Relaxed structures: amorphous Hf51Zr29Lu12Si8 oxynitride with 29% N

A learned potential made each cell by melting and quenching, and DFT then relaxed it at 0 K.

A cell of the glass, with its volume free (Hf19Lu4N18O45Si3Zr11), relaxed in r2SCAN+rVV10:
100
Lattice="10.7625 0 0 0 10.7625 0 0 0 10.7625" pbc="T T T"
O 8.434 2.342 0.148
O 8.632 7.9 0.14
O 9.863 10.376 0.111
N 4.888 9.436 0.23
Lu 0.616 1.12 0.345
O 3.322 7.125 0.344
N 2.964 4.42 0.514
Hf 5.443 0.533 0.788
Zr 9.268 3.958 0.774
Hf 4.83 3.898 1.014
O 7.863 5.503 0.98
Zr 5.167 7.454 0.976
O 0.309 3.047 1.122
Zr 8.281 9.68 1.342
O 1.874 9.245 1.369
O 10.522 5.748 1.84
Hf 0.904 7.546 1.999
Hf 1.646 4.258 2.059
O 3.864 0.453 2.207
O 5.834 2.37 2.178
O 5.112 5.55 2.306
O 7.02 8.048 2.275
Zr 8.669 6.697 2.378
O 6.612 10.583 2.436
N 9.844 8.421 2.497
O 9.162 0.304 2.653
O 8.585 3.355 2.751
N 4.352 8.181 2.891
N 2.824 2.919 2.955
O 2.188 6.112 3.086
Zr 7.653 1.608 3.224
Zr 2.925 9.666 3.165
O 1.066 0.456 3.579
Hf 4.38 1.762 3.623
O 1.299 8.623 3.818
Hf 4.211 6.34 3.851
Hf 6.079 9.029 3.924
Zr 10.339 9.855 3.969
N 0.479 4.025 4.061
O 8.555 5.827 4.142
Zr 1.461 2.222 4.532
O 4.511 10.184 4.546
O 6.159 1.406 4.692
Hf 9.21 3.887 4.654
O 7.875 9.564 4.754
O 8.749 1.855 4.975
O 5.86 7.032 5
O 3.664 4.77 5.074
Hf 1.574 5.428 5.127
N 3.293 1.842 5.377
N 7.159 3.943 5.461
O 0.381 6.962 5.67
O 3.1 7.207 5.668
Hf 7.336 5.827 5.909
O 10.411 9.86 6.044
O 8.642 7.455 6.277
Hf 7.122 2.089 6.37
O 0.186 2.103 6.465
Lu 4.335 0.235 6.587
N 9.584 4.921 6.59
O 2.265 10.323 6.637
Hf 3.503 3.484 6.688
N 1.634 4.234 6.731
Si 9.944 6.572 6.722
Hf 8.391 9.542 6.755
Lu 1.612 8.309 6.968
O 5.253 2.406 7.249
Zr 4.501 7.014 7.169
O 5.472 8.832 7.161
N 7.136 0.248 7.525
Hf 0.713 0.497 7.563
Hf 0.032 3.723 7.871
O 6.893 5.671 7.906
N 4.286 4.955 8.001
O 2.723 1.975 8.168
O 7.74 2.863 8.25
N 10.547 7.213 8.18
O 9.598 10.513 8.214
N 3.099 7.541 8.454
O 8.059 8.525 8.55
Hf 5.89 3.835 8.743
O 4.339 10.748 8.777
O 1.053 9.656 8.915
O 10.717 1.903 9.114
Hf 6.103 9.477 9.076
Zr 8.367 1.139 9.248
O 1.27 5.096 9.163
Si 3.636 1.391 9.4
Si 0.063 6.156 9.52
Hf 9.927 8.849 9.499
Hf 3.192 5.656 9.646
N 9.534 5.066 9.671
Zr 7.616 6.314 9.789
O 5.996 7.556 9.765
N 4.896 2.262 10.192
Lu 2.829 9.113 10.157
N 5.764 5.043 10.393
O 2.586 0.732 10.472
N 7.193 10.691 10.471
O 0.517 7.357 10.596

A cell of the glass, with its volume free (Hf19Lu5N19O45Si3Zr11), relaxed in r2SCAN+rVV10:
102
Lattice="11.0718 0 0 0 11.0718 0 0 0 11.0718" pbc="T T T"
O 10.94 9.219 0.123
Hf 0.47 0.209 0.186
O 6.654 7.191 0.175
O 0.823 6.078 0.338
Hf 1.662 8.068 0.439
Zr 4.049 10.621 0.368
N 9.148 6.26 0.633
O 2.856 4.013 0.766
O 4.395 1.485 0.928
Hf 9.217 8.316 0.884
O 2.154 10.15 0.859
Hf 7.258 5.356 1
O 3.5 7.34 0.964
Hf 8.876 2.408 1.19
N 10.862 3.547 1.433
O 5.383 4.811 1.748
O 10.522 0.787 1.798
O 7.286 1.439 1.929
Lu 5.534 7.9 1.908
O 5.193 9.967 1.871
Zr 3.398 5.472 2.002
Zr 10.429 5.54 2.062
O 7.774 8.926 2.139
Lu 5.464 2.602 2.447
O 8.484 4.376 2.351
N 10.283 7.742 2.539
O 6.969 6.463 2.898
Hf 0.508 2.08 2.968
O 2.313 1.497 3.139
O 1.564 6.054 3.053
Lu 6.839 10.722 3.18
O 9.288 2.398 3.369
O 4.371 6.803 3.427
N 3.811 4.12 3.804
Hf 8.385 7.625 3.858
O 9.926 5.725 4.128
N 5.358 1.151 4.156
O 6.625 3.604 4.243
Hf 0.471 7.584 4.171
O 0.776 3.631 4.334
Zr 5.575 5.436 4.26
O 1.247 9.294 4.253
Hf 8.586 4.163 4.462
Si 9.27 1.335 4.64
O 6.961 8.818 4.648
N 8.565 10.928 4.65
Hf 2.177 4.916 4.798
N 10.94 1.226 4.855
Lu 3.398 1.845 4.923
N 7.734 5.913 5.42
N 9.782 8.205 5.397
Lu 11.042 10.225 5.621
Hf 6.366 1.867 5.714
O 8.467 2.398 5.677
O 0.983 6.328 5.811
Hf 0.602 2.567 6.22
O 4.973 5.445 6.222
Hf 7.958 9.648 6.257
O 1.974 0.981 6.526
N 2.297 3.832 6.531
Hf 9.782 6.346 6.462
O 6.668 0.093 6.692
N 10.345 4.275 6.651
N 4.748 2.236 6.857
Hf 6.681 6.078 7.228
O 1.063 9.413 7.239
O 7.364 8.057 7.384
O 9.539 10.259 7.541
O 3.898 9.712 7.563
Zr 4.222 4.006 7.739
O 10.535 1.948 7.847
Zr 1.305 5.32 7.865
O 3.06 6.228 7.985
Si 9.927 3.482 8.12
O 6.422 4.247 8.055
O 8.504 5.798 8.121
Hf 2.246 10.844 8.069
N 10.953 6.927 8.198
Zr 5.494 0.156 8.479
O 8.451 2.981 8.551
O 5.539 6.993 8.725
Zr 3.735 8.021 8.663
Zr 8.672 0.838 8.836
Hf 10.896 8.958 8.838
O 7.309 10.259 8.999
O 2.496 3.85 9.181
N 6.688 1.552 9.251
N 10.823 4.322 9.302
O 0.583 10.904 9.277
Si 6.803 3.254 9.419
N 3.614 0.63 9.51
Zr 6.971 8.341 9.472
N 2.004 8.46 9.64
O 5.057 3.515 9.742
Zr 9.68 6.128 9.678
N 9.043 8.214 9.798
O 5.058 9.393 10.009
Hf 3.518 2.468 10.47
O 9.485 1.105 10.625
N 7.594 3.708 10.912
Hf 0.987 3.958 10.93
O 1.486 1.928 10.968

A cell of the glass, with its volume free (Hf19Lu4N18O45Si3Zr11), relaxed in r2SCAN+rVV10:
100
Lattice="10.8925 0 0 0 10.8925 0 0 0 10.8925" pbc="T T T"
O 3.38 1.988 0.044
Hf 3.244 8.296 0.023
O 5.114 4.099 0.363
O 7.137 9.99 0.376
O 2.406 4.515 0.586
O 4.49 6.727 0.603
Lu 0.78 6.031 0.711
O 8.522 2.231 0.848
O 4.58 9.71 0.788
Hf 1.7 2.561 0.851
Si 0.854 9.574 0.93
Hf 9.116 4.167 1.112
O 10.07 9.328 1.242
Lu 6.247 2.543 1.546
N 1.624 8.119 1.531
O 9.639 6.139 1.605
O 1.207 0.07 1.691
Hf 8.866 0.319 1.719
Hf 3.957 5.169 1.794
O 0.169 3.936 1.898
Hf 5.987 10.226 2.221
O 4.773 0.982 2.428
O 7.561 4.207 2.38
Zr 9.386 7.731 2.749
N 7.937 9.319 2.84
N 7.245 1.022 2.909
N 2.046 2.301 2.891
O 4.883 3.686 2.974
O 10.037 0.891 3.109
N 2.377 5.64 3.28
O 5.144 6.181 3.318
Zr 1.782 7.741 3.6
Hf 0.994 0.631 3.699
Zr 1.075 3.982 3.849
O 5.344 9.213 3.843
Hf 3.898 2.113 3.867
Zr 6.777 5.269 3.864
O 2.027 9.725 4.077
N 8.101 6.794 4.176
N 10.779 7.531 4.256
Si 7.248 1.314 4.58
Hf 7.318 8.722 4.702
O 3.428 7.608 4.927
O 5.635 1.564 5.122
O 0.474 2.253 5.112
N 2.886 3.661 5.12
O 10.231 4.658 5.082
Hf 3.823 5.436 5.072
O 2.775 1.032 5.229
O 8.033 2.67 5.199
Si 4.602 8.683 5.204
O 0.079 10.516 5.511
O 5.748 4.707 5.554
N 7.574 10.787 5.563
Hf 9.73 6.492 5.767
N 5.81 7.927 6.055
O 4.204 9.973 6.122
Zr 2.031 10.156 6.209
O 8.593 8.382 6.317
Hf 9.835 2.856 6.378
Hf 2.111 2.447 6.643
Hf 9.389 10.379 6.663
Zr 5.844 0.368 6.895
O 3.146 5.74 6.946
Hf 6.855 3.988 7.125
O 7.896 5.946 7.152
N 1.997 8.48 7.21
O 0.594 3.544 7.317
N 10.722 6.359 7.611
O 1.631 0.661 7.664
N 9.666 1.225 7.699
O 6.785 1.979 7.656
Hf 7.018 7.755 7.686
O 8.778 3.777 7.916
Zr 3.6 7.44 7.949
O 3.029 3.194 8.283
O 6.739 9.84 8.336
N 9.939 9.46 8.448
O 4.614 0.748 8.512
Lu 1.617 4.908 8.571
O 5.501 6.881 8.65
N 5.68 4.22 8.671
Zr 0.637 8.063 8.653
Zr 9.288 5.74 9.071
Hf 0.231 0.422 9.182
O 4.162 9.036 9.266
Lu 8.28 2.098 9.442
Hf 4.568 2.613 9.487
N 2.342 6.893 9.544
O 7.846 7.382 9.563
Hf 5.518 10.412 9.957
O 10.797 4.777 10.08
Zr 6.091 5.531 10.131
Zr 8.965 9.044 10.207
N 1.278 9.663 10.192
O 0.427 2.007 10.323
O 10.28 7.365 10.254
O 9.32 0.233 10.411
O 6.182 1.517 10.419
N 7.97 4.654 10.387

A cell of the glass, with its volume free (Hf19Lu5N19O45Si3Zr11), relaxed in r2SCAN+rVV10:
102
Lattice="10.9404 0 0 0 10.9404 0 0 0 10.9404" pbc="T T T"
O 10.59 9.372 0.122
N 7.926 1.923 0.623
O 7.094 7.969 0.606
N 10.868 4.043 0.655
O 4.47 1.416 0.76
N 8.341 4.821 0.876
Hf 10.434 6.109 0.89
Hf 9.598 0.025 1.11
O 1.707 2.102 1.248
O 3.384 4.678 1.158
Zr 1.466 9.112 1.177
Zr 5.381 8.791 1.273
O 5.792 3.579 1.382
O 3.384 9.991 1.496
O 5.124 6.705 1.688
Hf 7.378 6.269 1.756
O 0.662 7.508 2.219
Zr 7.722 3.133 2.289
O 9.133 7.001 2.273
O 0.273 10.222 2.425
Lu 3.266 1.32 2.465
Hf 0.257 3.131 2.535
O 9.782 1.548 2.563
Hf 4.75 4.824 2.65
O 8.701 9.775 2.738
O 6.05 9.577 3.059
O 6.829 5.031 3.327
O 3.731 3.249 3.364
Hf 10.229 8.323 3.431
N 9.499 4.033 3.606
O 1.319 4.509 3.65
Si 7.467 9.55 3.85
O 7.221 2.424 4.117
N 1.106 1.689 4.203
O 3.327 0.149 4.274
Zr 10.335 0.53 4.337
N 4.169 5.788 4.379
N 7.753 8.212 4.847
O 2.703 8.359 4.768
Hf 10.705 5.031 4.92
N 10.607 7.017 4.948
O 7.92 10.779 4.876
Hf 2.869 4.249 5.014
N 10.853 9.646 5.103
Si 2.407 1.257 5.16
Zr 7.651 4.092 5.166
Si 3.651 7.078 5.284
O 3.483 2.417 5.611
Hf 3.812 9.967 5.906
O 2.44 6.258 6.122
Hf 1.012 7.988 6.117
O 9.562 1.29 6.172
N 1.139 3.937 6.342
O 6.552 5.483 6.316
N 4.723 8.021 6.274
O 5.279 0.432 6.362
N 9.326 4.499 6.447
Hf 6.686 7.393 6.438
Lu 9.074 9.286 6.401
Zr 7.247 0.954 6.485
N 2.477 0.482 6.632
O 6.798 2.928 6.683
Zr 10.52 2.889 7.098
O 3.833 4.018 7.439
O 2.459 8.934 7.351
O 8.513 7.487 7.535
Zr 4.059 1.891 7.631
N 0.497 6.704 7.844
N 7.784 10.38 7.822
Zr 1.968 5.071 7.989
O 10.841 9.541 8.03
Lu 6.077 4.372 8.211
Hf 9.517 5.832 8.16
O 0.426 1.441 8.4
Hf 1.714 10.752 8.353
O 6.129 7.676 8.48
Hf 4.206 8.271 8.471
O 4.181 10.333 8.488
O 3.192 6.58 8.748
Lu 9.61 0.259 8.902
O 8.372 1.975 8.885
O 10.765 3.98 8.884
O 8.056 4.726 9.06
N 5.506 2.322 9.173
N 2.817 1.497 9.44
Hf 0.483 8.028 9.464
Lu 7.838 8.45 9.587
O 2.447 4.192 9.84
O 5.054 5.034 10.03
Hf 6.896 1.007 10.108
N 9.722 6.941 10.063
N 1.993 9.643 10.093
Hf 1.106 2.61 10.29
Zr 9.017 3.446 10.398
O 8.361 10.413 10.494
Hf 3.758 10.816 10.472
O 4.236 8.134 10.565
O 10.445 1.335 10.734
Hf 4.348 3.215 10.743
Zr 3.527 6.167 10.777
O 5.768 10.278 10.776
O 1.468 6.972 10.932

A cell of the glass, with its volume free (Hf19Lu4N18O45Si3Zr11), relaxed in r2SCAN+rVV10:
100
Lattice="10.816 0 0 0 10.816 0 0 0 10.816" pbc="T T T"
O 10.114 7.75 0.109
N 9.057 5.338 0.178
O 2.002 7.514 0.226
Hf 5.9 4.777 0.29
O 5.728 0.294 0.35
O 10.219 0.59 0.441
Zr 1.708 1.112 0.507
O 5.24 2.876 0.48
O 7.916 9.254 0.538
O 2.675 3.337 0.738
O 0.902 5.009 0.809
Hf 8.272 7.195 0.905
Zr 3.075 5.694 0.99
Si 5.012 1.503 1.219
Hf 3.36 9.154 1.187
O 8.984 2.758 1.524
O 3.539 0.793 1.553
Si 1.434 3.721 1.743
Hf 0.311 8.111 1.821
O 7.12 5.705 1.928
O 3.816 7.366 1.89
O 4.758 5.122 2.002
Lu 6.85 10.17 2.118
N 0.791 2.223 2.176
O 1.84 9.886 2.311
Hf 8.86 4.583 2.377
Hf 9.933 0.677 2.509
O 4.897 9.407 2.551
O 5.647 1.398 2.728
N 9.829 6.661 2.691
O 7.278 8.107 2.824
Zr 5.514 6.873 2.864
N 10.035 9.4 2.936
O 2.006 4.551 3.064
O 8.104 0.69 3.294
O 1.574 7.521 3.294
Lu 3.885 0.14 3.749
O 10.44 4.292 3.695
N 7.752 3.843 4.062
Hf 0.736 5.987 4.243
N 0.237 0.608 4.291
Zr 1.096 2.49 4.323
Zr 8.815 7.987 4.262
Hf 6.821 2.041 4.487
Zr 0.967 9.458 4.486
O 2.97 1.829 4.718
N 5.12 6.522 4.751
O 2.993 9.32 4.944
O 5.379 0.457 5.216
O 8.306 6.233 5.201
O 10.726 7.746 5.265
Hf 9.241 4.253 5.505
N 5.542 3.267 5.651
Zr 6.434 5.151 5.721
N 10.472 2.625 5.769
O 2.354 6.374 5.841
Hf 3.923 7.77 5.879
N 8.616 9.36 5.951
Hf 9.786 0.69 6.124
N 7.791 1.303 6.229
N 0.254 5.128 6.277
Hf 4.178 2.037 6.436
O 5.575 8.647 6.505
O 0.571 10.01 6.535
Hf 6.773 10.234 6.61
N 7.979 4.068 7.091
Si 1.428 5.993 7.172
Hf 10.068 8.375 7.284
N 2.343 2.355 7.456
Hf 0.488 3.264 7.59
O 6.468 6.08 7.559
O 5.44 0.896 7.668
O 10.411 1.412 7.907
O 3.761 7.309 7.89
Zr 6.928 2.51 7.979
N 0.996 7.354 8.113
O 3.24 9.945 8.098
O 4.857 3.212 8.214
Lu 1.463 0.404 8.319
O 1.802 4.885 8.407
O 9.247 6.918 8.457
Hf 8.024 5.354 8.725
Lu 5.754 7.709 8.678
N 6.776 9.737 8.679
O 10.015 9.714 8.725
O 10.008 4.185 8.98
Hf 2.518 8.293 9.124
Zr 3.262 3.396 9.314
Hf 4.814 10.699 9.286
N 8.11 1.5 9.455
O 7.073 3.872 9.678
Hf 8.446 10.33 9.732
O 3.404 1.318 9.816
O 0.919 2.286 9.858
Zr 10.719 5.989 10.003
N 4.14 5.297 10.188
O 4.384 8.836 10.199
O 6.823 6.637 10.275
Zr 9.517 2.572 10.382
O 1.902 10.053 10.389

A cell of the glass, with its volume free (Hf20Lu5N19O47Si3Zr11), relaxed in r2SCAN+rVV10:
105
Lattice="11.1519 0 0 0 11.1519 0 0 0 11.1519" pbc="T T T"
O 4.273 2.606 0.019
Hf 11.062 8.526 0.007
O 8.918 8.223 0.086
O 2.535 4.816 0.301
N 6.292 0.682 0.419
Hf 1.154 0.981 0.506
Lu 8.325 1.463 0.546
O 9.176 4.059 0.635
Si 7.888 7.131 0.693
N 4.333 9.79 0.887
O 0.864 10.115 1.047
O 6.611 8.103 1.069
O 10.479 1.36 1.165
O 2.599 7.362 1.248
Hf 4.542 0.565 1.419
Hf 4.553 7.771 1.542
Hf 3.408 3.738 1.876
Lu 0.874 6.109 1.875
O 10.8 8.029 1.94
N 2.595 1.542 1.987
O 8.458 6.524 2.067
N 4.659 5.649 2.228
O 8.838 10.574 2.414
O 8.217 2.215 2.602
Zr 9.034 4.352 2.607
Zr 8.715 8.645 2.982
Zr 0.967 9.228 3.035
Hf 9.943 1.048 3.122
N 2.093 4.685 3.096
O 5.295 0.276 3.209
N 4.859 3.187 3.3
Si 5.585 4.757 3.349
O 7.202 4.521 3.401
O 10.487 3.034 3.48
O 10.549 5.56 3.451
O 4.544 8.119 3.497
N 1.528 7.318 3.805
Lu 6.54 2 3.926
N 0.44 11.133 3.9
Zr 2.319 0.843 4.003
Hf 3.299 6.289 4.05
O 2.814 9.983 3.964
Hf 5.68 9.697 4.327
N 10.2 8.718 4.374
Hf 0.704 4.143 4.497
N 7.366 8.693 4.468
O 5.318 5.516 4.812
O 9.326 0.885 5.047
O 1.613 2.44 5.022
Hf 0.022 7.188 5.19
O 6.456 0.457 5.521
O 2.451 4.877 5.714
Hf 10.479 10.357 5.681
O 7.39 3.059 5.784
O 3.338 7.347 5.869
Hf 3.012 9.351 5.91
O 10.731 5.113 5.988
N 3.237 0.629 6.083
N 0.965 8.84 6.096
N 5.135 9.42 6.265
Zr 3.113 2.749 6.501
Zr 6.552 4.769 6.456
Hf 8.085 1.241 6.625
O 8.29 6.057 6.664
O 4.681 4.011 6.814
Lu 7.292 8.392 6.805
N 8.76 10.285 7.042
Zr 5.095 0.163 7.205
Hf 3.544 5.824 7.172
Si 9.801 5.639 7.266
O 5.5 6.584 7.279
O 0.341 11.041 7.314
O 10.504 7.136 7.351
N 1.565 2.848 7.934
O 6.599 1.402 7.958
O 9.506 1.772 8.041
O 2.726 9.82 7.976
Zr 0.893 8.378 8.096
Hf 2.003 0.609 8.339
O 2.002 6.699 8.266
N 3.874 1.846 8.438
N 9.862 4.628 8.631
O 6.829 4.759 8.563
Hf 9.8 10.928 8.736
Hf 11.04 2.87 8.96
O 6.86 8.147 8.99
N 3.865 5.214 9.205
N 5.28 10.63 9.242
Zr 5.798 6.449 9.277
O 10.556 9.138 9.272
O 0.249 0.833 9.623
Zr 5.68 1.602 9.796
Hf 3.007 3.398 9.766
Hf 8.293 4.418 9.95
O 1.805 8.581 10.065
Zr 3.666 9.65 10.12
O 7.495 2.655 10.152
O 2.613 0.268 10.305
O 8.605 10.967 10.298
Hf 2.517 6.534 10.352
O 4.381 7.578 10.418
O 1.155 2.894 10.615
Lu 6.87 9.761 10.626
O 7.313 6.009 10.806
O 0.447 6.607 10.892
